Relaxed structures from a DFT study of Sc on Al's site in Al2O3 (R-3c)

They can include metastable forms, forms that only their symmetry keeps from distorting, and reference structures, such as a clean host or a free molecule. Many lattices were held, and may come from another functional. Learned potentials proposed many of the starting structures, and made any amorphous part.

A supercell with the defect (75 Al, 114 O and 1 Sc atoms), relaxed in r2SCAN:
190
Lattice="4.7596 10.9917 -4.3321 7.1393 -9.6178 -4.3321 -11.8989 -1.374 -4.3321" pbc="T T T"
Al -0.001 0.002 -11.077
Al -0.001 -2.747 -10.591
Al -2.379 1.373 -10.591
Al 2.38 1.372 -10.589
O -0.916 -4.135 -9.766
O -3.104 -2.863 -9.759
O -0.726 -1.257 -9.759
O -3.307 -0.001 -9.759
O 6.221 0.002 -9.752
O -0.72 1.273 -9.766
O -3.11 -5.387 -9.749
O 1.65 -2.857 -9.749
O 4.032 -1.26 -9.748
O 1.461 0 -9.749
O 4.031 1.263 -9.747
O -3.109 2.857 -9.749
O 1.652 2.851 -9.745
O -0.925 4.12 -9.749
O -3.117 5.379 -9.747
Al -4.76 -5.498 -8.905
Al 0.003 -5.495 -8.909
Al -2.379 -1.374 -8.915
Al 2.382 -1.374 -8.905
Al 7.138 -1.375 -8.906
Al -4.761 2.75 -8.905
Al -0.002 2.749 -8.909
Al 4.759 2.746 -8.903
Al -2.398 6.864 -8.905
Al -4.759 -8.245 -8.422
Al -2.375 -4.131 -8.437
Al 2.388 -4.122 -8.427
Al -4.769 0.001 -8.437
Al 0.006 0.008 -8.437
Al 4.761 0 -8.422
Al 9.52 0 -8.424
Al -2.383 4.128 -8.427
Al 2.377 4.105 -8.422
Al -4.762 8.248 -8.42
O -3.836 -9.618 -7.585
O -6.411 -8.356 -7.585
O -1.654 -8.354 -7.579
O -4.031 -6.763 -7.58
O 0.725 -6.758 -7.577
O -6.22 -5.501 -7.587
O -1.459 -5.499 -7.581
O 3.304 -5.491 -7.577
O -4.032 -4.243 -7.586
O 0.742 -4.246 -7.586
O 5.493 -4.232 -7.582
O -1.592 -2.667 -7.643
O -6.427 -2.641 -7.586
O 3.116 -2.636 -7.587
O 7.87 -2.636 -7.584
O -3.893 -1.408 -7.642
O 0.932 -1.371 -7.585
O 5.683 -1.375 -7.586
O 10.442 -1.374 -7.587
O -6.412 -0.109 -7.581
O 3.114 -0.11 -7.579
O 7.868 -0.111 -7.587
O -1.653 -0.046 -7.642
O -4.038 1.492 -7.586
O 0.733 1.486 -7.581
O 5.489 1.487 -7.585
O 10.248 1.486 -7.587
O 3.303 2.744 -7.579
O 8.061 2.746 -7.585
O -6.221 2.752 -7.58
O -1.453 2.765 -7.585
O -4.034 4.016 -7.587
O 0.731 4.007 -7.577
O 5.487 4.011 -7.578
O -6.41 5.609 -7.586
O -1.656 5.606 -7.577
O 3.109 5.598 -7.579
O -3.841 6.872 -7.582
O 0.916 6.852 -7.554
O -6.411 8.134 -7.584
O -1.656 8.132 -7.578
O -4.03 9.731 -7.578
Al -4.795 -2.774 -6.753
Al 0.042 -2.766 -6.753
Al -2.384 1.418 -6.753
Al -7.14 -6.873 -6.742
Al -2.383 -6.872 -6.737
Al 2.375 -6.86 -6.73
Al 4.764 -2.747 -6.742
Al 9.522 -2.748 -6.745
Al -7.138 1.379 -6.737
Al 2.384 1.371 -6.737
Al 7.139 1.372 -6.745
Al -4.761 5.499 -6.742
Al -0.006 5.486 -6.73
Al 4.76 5.493 -6.735
Al -2.382 9.619 -6.735
Al -4.765 -5.501 -6.255
Al -0.004 -5.5 -6.257
Al 4.762 -5.497 -6.256
Al -7.14 -1.368 -6.258
Al 2.388 -1.376 -6.255
Al 7.141 -1.373 -6.259
Al -9.52 2.749 -6.256
Al 0.006 2.746 -6.257
Al 4.762 2.749 -6.257
Al -4.761 2.756 -6.255
Al -2.379 6.873 -6.257
Al 7.137 6.868 -6.257
Al 2.382 -9.61 -6.248
Al 2.372 6.867 -6.248
Sc -2.379 -1.374 -6.147
O 4.033 -9.729 -5.418
O 1.647 -8.132 -5.406
O 6.411 -8.136 -5.419
O -0.923 -6.872 -5.412
O 3.839 -6.867 -5.411
O -3.113 -5.63 -5.41
O 1.648 -5.612 -5.412
O 6.413 -5.61 -5.415
O -5.534 -4.031 -5.423
O -0.731 -4.007 -5.42
O 4.041 -4.015 -5.415
O -3.392 -2.89 -5.375
O 1.499 -2.777 -5.424
O -8.063 -2.742 -5.412
O 6.221 -2.747 -5.417
O -10.245 -1.482 -5.407
O -5.483 -1.484 -5.419
O -0.56 -1.492 -5.376
O 4.034 -1.488 -5.417
O -7.869 0.113 -5.412
O 1.674 0.119 -5.41
O 6.397 0.114 -5.434
O -3.187 0.261 -5.376
O -10.44 1.373 -5.415
O -5.699 1.39 -5.41
O -0.923 1.37 -5.419
O 3.845 1.379 -5.413
O -7.875 2.64 -5.413
O 1.654 2.637 -5.413
O 6.41 2.639 -5.417
O -3.104 2.687 -5.424
O -5.488 4.237 -5.417
O -0.723 4.233 -5.412
O 4.03 4.233 -5.415
O -3.302 5.506 -5.415
O 1.46 5.492 -5.407
O 6.215 5.495 -5.416
O -0.731 6.757 -5.411
O 4.028 6.76 -5.419
O 1.651 8.357 -5.417
O 6.413 8.353 -5.411
O 3.837 9.616 -5.418
Al 4.76 -8.242 -4.574
Al 2.395 -4.135 -4.573
Al -9.52 0.001 -4.57
Al 4.76 -0.002 -4.577
Al -2.375 4.141 -4.573
Al 2.382 4.122 -4.57
Al 4.761 8.243 -4.574
Al -2.376 -4.169 -4.549
Al -4.801 0.021 -4.549
Al 0.04 0.026 -4.549
Al 2.378 -6.875 -4.088
Al -4.776 -2.776 -4.081
Al 4.756 -2.754 -4.096
Al 0.033 -2.748 -4.081
Al -7.152 1.385 -4.09
Al -2.396 1.403 -4.081
Al 2.396 1.38 -4.09
Al 0.006 5.496 -4.088
Al 4.759 5.496 -4.09
O -1.651 -2.856 -3.265
O -4.027 -1.264 -3.265
O -1.461 -0.002 -3.265
O 3.108 5.384 -3.253
O 3.109 -5.389 -3.25
O 0.925 -4.127 -3.246
O 3.112 -2.864 -3.245
O 0.748 -1.259 -3.221
O -6.224 0.005 -3.247
O 3.305 0.003 -3.246
O -4.042 1.277 -3.221
O 0.737 1.267 -3.247
O -1.647 2.865 -3.246
O 3.112 2.862 -3.247
O 0.923 4.121 -3.246
Al -2.379 -1.374 -2.405
Al 2.392 -1.374 -2.398
Al 0.003 2.749 -2.403
Al 0.007 -0.005 -1.916
